Relaxed crystal structures

Sc3AsS2 (Immm), relaxed in r2SCAN+rVV10:
{"group": "Immm", "cell": {"a": 3.744, "b": 5.287, "c": 11.198}, "sites": [["Sc", "2a", 0, 0, 0], ["Sc", "4i", 0, 0, 0.3311], ["As", "2d", 0.5, 0, 0.5], ["S", "4j", 0.5, 0, 0.1664]]}

Ho3AsS2 (Immm), relaxed in r2SCAN+rVV10:
{"group": "Immm", "cell": {"a": 3.938, "b": 5.559, "c": 11.754}, "sites": [["Ho", "2a", 0, 0, 0], ["Ho", "4i", 0, 0, 0.3317], ["As", "2d", 0.5, 0, 0.5], ["S", "4j", 0.5, 0, 0.1661]]}

Dy3AsSe2 (Immm), relaxed in r2SCAN+rVV10:
{"group": "Immm", "cell": {"a": 4.051, "b": 5.72, "c": 12.206}, "sites": [["Dy", "2a", 0, 0, 0], ["Dy", "4i", 0, 0, 0.3403], ["As", "2d", 0.5, 0, 0.5], ["Se", "4j", 0.5, 0, 0.1686]]}

Sc3SnTe2 (Immm), relaxed in r2SCAN+rVV10:
{"group": "Immm", "cell": {"a": 4.15, "b": 5.85, "c": 12.501}, "sites": [["Sc", "2a", 0, 0, 0], ["Sc", "4i", 0, 0, 0.3423], ["Sn", "2d", 0.5, 0, 0.5], ["Te", "4j", 0.5, 0, 0.1693]]}
